Relaxed point defects in Zr3C7Ta8 (P-3m1)

Each is one defect in a periodic cell, named by the atoms that it adds and removes. Nearby atoms may have rearranged, and its site needn't be the most stable one. Unless it was free, the lattice is the bulk crystal's, which may come from another functional.

Cu in place of one Zr atom (C49CuTa56Zr20), relaxed in r2SCAN:
126
Lattice="-7.9467 -2.7528 0 6.3574 -5.5057 0 0 0 27.8857" pbc="T T T"
Cu -7.945 -2.752 0.481
C -4.774 -4.581 1.448
C -1.589 -4.597 1.448
C -3.167 -1.83 1.448
C 0.03 -7.325 1.49
C 1.591 -4.587 1.452
C 4.743 -4.57 1.49
C 0.001 -1.866 1.49
Ta -1.588 -6.434 2.604
Ta 1.598 -6.42 2.613
Ta -6.365 -3.662 2.604
Ta -3.177 -3.669 2.605
Ta 0.001 -3.676 2.613
Ta 3.176 -3.665 2.613
Ta -1.576 -0.911 2.604
Ta -3.177 -5.502 5.036
Ta 0.002 -5.506 5.039
Ta 3.182 -5.503 5.039
Ta -7.945 -2.752 5.047
Ta -4.764 -2.753 5.036
Ta -1.59 -2.753 5.036
Ta 1.59 -2.751 5.039
C 0.003 -7.339 6.272
C -4.766 -4.587 6.272
C -1.588 -4.587 6.273
C 1.591 -4.587 6.272
C 4.769 -4.586 6.272
C -3.177 -1.834 6.273
C 0.002 -1.835 6.272
Ta -1.588 -6.422 7.51
Ta 1.595 -6.421 7.507
Ta -6.354 -3.669 7.51
Ta -3.177 -3.669 7.502
Ta 0.001 -3.673 7.507
Ta 3.178 -3.667 7.507
Ta -1.587 -0.918 7.51
Ta -3.176 -5.504 9.929
Ta 0.002 -5.505 9.929
Ta 3.181 -5.505 9.929
Ta -7.945 -2.752 9.928
Ta -4.766 -2.752 9.929
Ta -1.588 -2.752 9.929
Ta 1.591 -2.752 9.929
C 0.002 -7.34 11.087
C -4.766 -4.587 11.087
C -1.587 -4.587 11.087
C 1.591 -4.587 11.087
C 4.77 -4.587 11.087
C -3.177 -1.834 11.087
C 0.002 -1.834 11.087
Zr -1.587 -6.422 12.577
Zr 1.591 -6.423 12.577
Zr -6.356 -3.669 12.577
Zr -3.177 -3.669 12.579
Zr 0.002 -3.669 12.577
Zr 3.181 -3.669 12.577
Zr -1.587 -0.916 12.577
C -3.177 -5.505 13.94
C 0.002 -5.505 13.94
C 3.181 -5.504 13.94
C -7.945 -2.752 13.94
C -4.766 -2.752 13.94
C -1.588 -2.752 13.94
C 1.591 -2.752 13.94
Zr 0.002 -7.34 15.303
Zr -4.766 -4.587 15.303
Zr -1.587 -4.587 15.303
Zr 1.591 -4.587 15.301
Zr 4.77 -4.587 15.303
Zr -3.177 -1.834 15.303
Zr 0.002 -1.834 15.303
C -1.587 -6.423 16.793
C 1.591 -6.422 16.793
C -6.356 -3.669 16.793
C -3.177 -3.669 16.793
C 0.002 -3.669 16.793
C 3.181 -3.669 16.793
C -1.587 -0.916 16.793
Ta -3.177 -5.505 17.951
Ta 0.003 -5.505 17.951
Ta 3.18 -5.504 17.951
Ta -7.945 -2.752 17.952
Ta -4.766 -2.752 17.951
Ta -1.587 -2.752 17.951
Ta 1.591 -2.752 17.951
Ta 0.002 -7.338 20.37
Ta -4.764 -4.589 20.373
Ta -1.586 -4.584 20.373
Ta 1.591 -4.587 20.378
Ta 4.768 -4.587 20.37
Ta -3.18 -1.835 20.373
Ta 0.003 -1.835 20.37
C -1.587 -6.421 21.607
C 1.592 -6.422 21.608
C -6.355 -3.671 21.607
C -3.177 -3.669 21.609
C 0.002 -3.67 21.608
C 3.18 -3.669 21.608
C -1.589 -0.916 21.607
Ta -3.172 -5.506 22.84
Ta 0.005 -5.503 22.846
Ta 3.178 -5.502 22.846
Ta -7.945 -2.752 22.831
Ta -4.769 -2.755 22.84
Ta 1.591 -2.755 22.846
Ta -1.588 -2.747 22.84
Ta -0.033 -7.359 25.298
Ta -4.754 -4.601 25.259
Ta -1.582 -4.569 25.259
Ta 1.591 -4.587 25.274
Ta 4.804 -4.607 25.298
Ta -3.195 -1.838 25.259
Ta 0.003 -1.794 25.298
C -1.585 -6.38 26.38
C 1.575 -6.428 26.432
C -6.32 -3.693 26.38
C -3.177 -3.669 26.425
C 0.005 -3.652 26.432
C 3.194 -3.68 26.432
C -1.625 -0.935 26.38
Zr -3.16 -5.537 27.876
Zr -0.022 -5.531 27.878
Zr 3.216 -5.513 27.878
Zr -4.803 -2.75 27.876
Zr -1.567 -2.721 27.876
Zr 1.581 -2.717 27.878

Cu in place of one Ta atom (C49CuTa55Zr21), relaxed in r2SCAN:
126
Lattice="-7.9467 -2.7528 0 6.3574 -5.5057 0 0 0 27.8857" pbc="T T T"
Zr -3.177 -5.505 0.005
Zr 0.002 -5.504 0.005
Zr 3.18 -5.505 0.005
Zr -7.945 -2.752 0.004
Zr -4.766 -2.752 0.005
Zr -1.587 -2.751 0.005
Zr 1.592 -2.752 0.005
C 0.001 -7.339 1.465
C -4.766 -4.587 1.464
C -1.588 -4.587 1.464
C 1.591 -4.587 1.465
C 4.77 -4.588 1.465
C -3.177 -1.834 1.464
C 0.003 -1.834 1.465
Ta -1.587 -6.422 2.621
Ta 1.59 -6.422 2.621
Ta -6.356 -3.67 2.621
Ta -3.177 -3.669 2.62
Ta 0.002 -3.668 2.621
Ta 3.181 -3.67 2.621
Ta -1.588 -0.916 2.621
Ta -7.945 -2.752 5.045
Ta -3.185 -5.505 5.058
Ta -0.003 -5.506 5.058
Ta 3.183 -5.508 5.058
Ta -1.583 -2.759 5.058
Ta -4.763 -2.745 5.058
Ta 1.592 -2.747 5.058
C 0.01 -7.334 6.28
C -4.773 -4.578 6.295
C -1.593 -4.598 6.295
C 1.591 -4.587 6.283
C 4.76 -4.583 6.28
C -3.166 -1.833 6.295
C 0.003 -1.845 6.28
Ta -1.594 -6.434 7.511
Ta 1.583 -6.42 7.52
Ta -6.363 -3.658 7.511
Ta -3.177 -3.67 7.516
Ta 0.007 -3.664 7.52
Ta 3.182 -3.678 7.52
Ta -1.574 -0.916 7.511
Ta -3.177 -5.53 9.942
Ta 0.013 -5.547 9.934
Ta 3.211 -5.474 9.934
Cu -7.945 -2.752 9.932
Ta -4.788 -2.739 9.942
Ta -1.566 -2.739 9.942
Ta 1.549 -2.741 9.934
C 0.048 -7.318 11.094
C -4.779 -4.574 11.077
C -1.592 -4.604 11.077
C 1.591 -4.587 11.069
C 4.728 -4.558 11.094
C -0.002 -1.885 11.094
C -3.159 -1.83 11.077
Zr -1.587 -6.432 12.553
Zr 1.597 -6.421 12.595
Zr -6.364 -3.664 12.553
Zr -3.177 -3.669 12.574
Zr 0 -3.674 12.595
Zr 3.177 -3.665 12.595
Zr -1.579 -0.912 12.553
C -3.178 -5.507 13.934
C 0.001 -5.505 13.929
C 3.182 -5.506 13.929
C -7.945 -2.752 13.913
C -1.585 -2.752 13.934
C 1.592 -2.75 13.929
C -4.767 -2.75 13.934
Zr 0.001 -7.343 15.299
Zr -4.764 -4.586 15.307
Zr -1.589 -4.586 15.307
Zr 1.592 -4.587 15.317
Zr 4.774 -4.586 15.299
Zr -3.176 -1.836 15.307
Zr 0 -1.831 15.299
C -1.588 -6.422 16.788
C 1.592 -6.421 16.789
C -6.355 -3.668 16.788
C -3.176 -3.669 16.787
C 0.003 -3.67 16.789
C 3.18 -3.669 16.789
C -1.586 -0.917 16.788
Ta 0 -5.506 17.95
Ta 3.183 -5.506 17.95
Ta 1.592 -2.749 17.95
Ta -3.176 -5.505 17.953
Ta -7.944 -2.752 17.952
Ta -4.766 -2.751 17.953
Ta -1.587 -2.751 17.953
Ta 0.003 -7.34 20.373
Ta -4.766 -4.587 20.374
Ta -1.587 -4.587 20.374
Ta 1.592 -4.587 20.374
Ta 4.771 -4.586 20.373
Ta -3.176 -1.834 20.374
Ta 0.001 -1.834 20.373
C -1.587 -6.422 21.608
C 1.592 -6.422 21.608
C -6.355 -3.669 21.608
C -3.176 -3.669 21.608
C 0.002 -3.669 21.608
C 3.181 -3.669 21.608
C -1.587 -0.916 21.608
Ta -3.177 -5.504 22.842
Ta 0.003 -5.505 22.842
Ta 3.181 -5.504 22.842
Ta -7.944 -2.752 22.843
Ta -4.765 -2.751 22.842
Ta -1.587 -2.752 22.842
Ta 1.591 -2.752 22.842
Ta 0.002 -7.34 25.271
Ta -4.766 -4.587 25.271
Ta -1.587 -4.587 25.271
Ta 1.591 -4.587 25.271
Ta 4.771 -4.587 25.271
Ta -3.177 -1.834 25.271
Ta 0.002 -1.834 25.271
C -1.587 -6.422 26.429
C 1.591 -6.422 26.429
C -6.355 -3.669 26.429
C -3.177 -3.669 26.429
C 0.002 -3.669 26.429
C 3.181 -3.669 26.429
C -1.588 -0.916 26.429

Cu in place of one C atom (C48CuTa56Zr21), relaxed in r2SCAN:
126
Lattice="-7.9467 -2.7528 0 6.3574 -5.5057 0 0 0 27.8857" pbc="T T T"
Zr -3.179 -5.506 0
Zr 0 -5.506 0
Zr 3.179 -5.506 0
Zr -4.768 -2.753 0
Zr -1.589 -2.753 0
Zr 1.589 -2.753 0
Zr 0 0 0
C 0 -7.341 1.452
C -4.768 -4.589 1.453
C -1.589 -4.588 1.453
C 1.589 -4.588 1.452
C 4.768 -4.588 1.452
C -3.179 -1.835 1.453
C 0 -1.836 1.452
Ta -1.589 -6.424 2.608
Ta 1.589 -6.424 2.608
Ta -6.358 -3.671 2.608
Ta -3.179 -3.67 2.608
Ta 0 -3.67 2.608
Ta 3.179 -3.671 2.608
Ta -1.589 -0.917 2.608
Ta -3.179 -5.506 5.022
Ta -0.001 -5.506 5.02
Ta 3.18 -5.506 5.02
Ta -4.768 -2.752 5.022
Ta -1.589 -2.753 5.022
Ta 1.589 -2.752 5.02
Ta 0 0 5.025
C 0 -7.341 6.251
C -4.769 -4.588 6.251
C -1.589 -4.589 6.251
C 1.589 -4.588 6.251
C 4.769 -4.588 6.251
C -3.178 -1.835 6.251
C 0 -1.835 6.251
Ta -1.589 -6.423 7.485
Ta 1.59 -6.422 7.478
Ta -6.358 -3.671 7.485
Ta -3.179 -3.67 7.48
Ta 0.001 -3.672 7.478
Ta 3.177 -3.67 7.478
Ta -1.59 -0.917 7.485
Ta -3.189 -5.503 9.884
Ta 0.013 -5.499 9.894
Ta 3.166 -5.497 9.894
Ta -1.586 -2.763 9.884
Ta 1.588 -2.768 9.894
Ta -4.761 -2.745 9.884
Ta 0 0 9.9
C 0.004 -7.334 11.059
C -4.764 -4.594 11.061
C -1.587 -4.581 11.061
C 1.589 -4.588 11.073
C 4.76 -4.588 11.059
C -3.186 -1.836 11.061
C 0.004 -1.842 11.059
Zr -1.588 -6.315 12.443
Zr -6.264 -3.726 12.443
Zr -1.684 -0.971 12.443
Zr 1.56 -6.428 12.585
Zr -3.179 -3.67 12.566
Zr 3.198 -3.693 12.585
Zr 0.01 -3.643 12.585
C -3.177 -5.512 13.939
C -0.004 -5.51 13.947
C 3.185 -5.507 13.947
C -4.774 -2.751 13.939
C -1.585 -2.748 13.939
C 1.588 -2.747 13.947
Cu 0 0 13.943
Zr -4.787 -4.565 15.301
Zr -1.6 -4.616 15.301
Zr 1.589 -4.588 15.319
Zr -3.15 -1.83 15.301
Zr 0.095 -7.288 15.443
Zr 4.675 -4.533 15.443
Zr -0.001 -1.944 15.443
C -1.593 -6.416 16.827
C 1.597 -6.422 16.825
C -6.35 -3.671 16.827
C -3.179 -3.67 16.813
C -0.003 -3.677 16.825
C 3.174 -3.665 16.825
C -1.594 -0.924 16.827
Ta -3.178 -5.491 17.992
Ta -0.003 -5.496 18.002
Ta 3.172 -5.513 18.002
Ta -4.755 -2.761 17.992
Ta -1.603 -2.76 17.992
Ta 1.599 -2.755 18.002
Ta 0 0 17.986
Ta 0.001 -7.341 20.401
Ta -4.766 -4.588 20.407
Ta -1.59 -4.586 20.407
Ta 1.589 -4.588 20.406
Ta 4.768 -4.587 20.401
Ta -3.18 -1.837 20.407
Ta -0.001 -1.835 20.401
C -1.589 -6.424 21.635
C 1.589 -6.424 21.635
C -6.358 -3.67 21.635
C -3.179 -3.67 21.635
C 0 -3.669 21.635
C 3.18 -3.671 21.635
C -1.589 -0.917 21.635
Ta -3.179 -5.507 22.866
Ta -0.001 -5.505 22.863
Ta 3.179 -5.507 22.863
Ta -4.769 -2.752 22.866
Ta -1.589 -2.752 22.866
Ta 1.59 -2.752 22.863
Ta 0 0 22.861
Ta 0 -7.342 25.278
Ta -4.769 -4.588 25.278
Ta -1.589 -4.589 25.278
Ta 1.589 -4.588 25.277
Ta 4.769 -4.588 25.278
Ta -3.178 -1.835 25.278
Ta -0.001 -1.835 25.278
C -1.589 -6.423 26.434
C 1.59 -6.423 26.433
C -6.357 -3.671 26.434
C -3.179 -3.67 26.433
C 0 -3.671 26.433
C 3.179 -3.67 26.433
C -1.59 -0.917 26.434
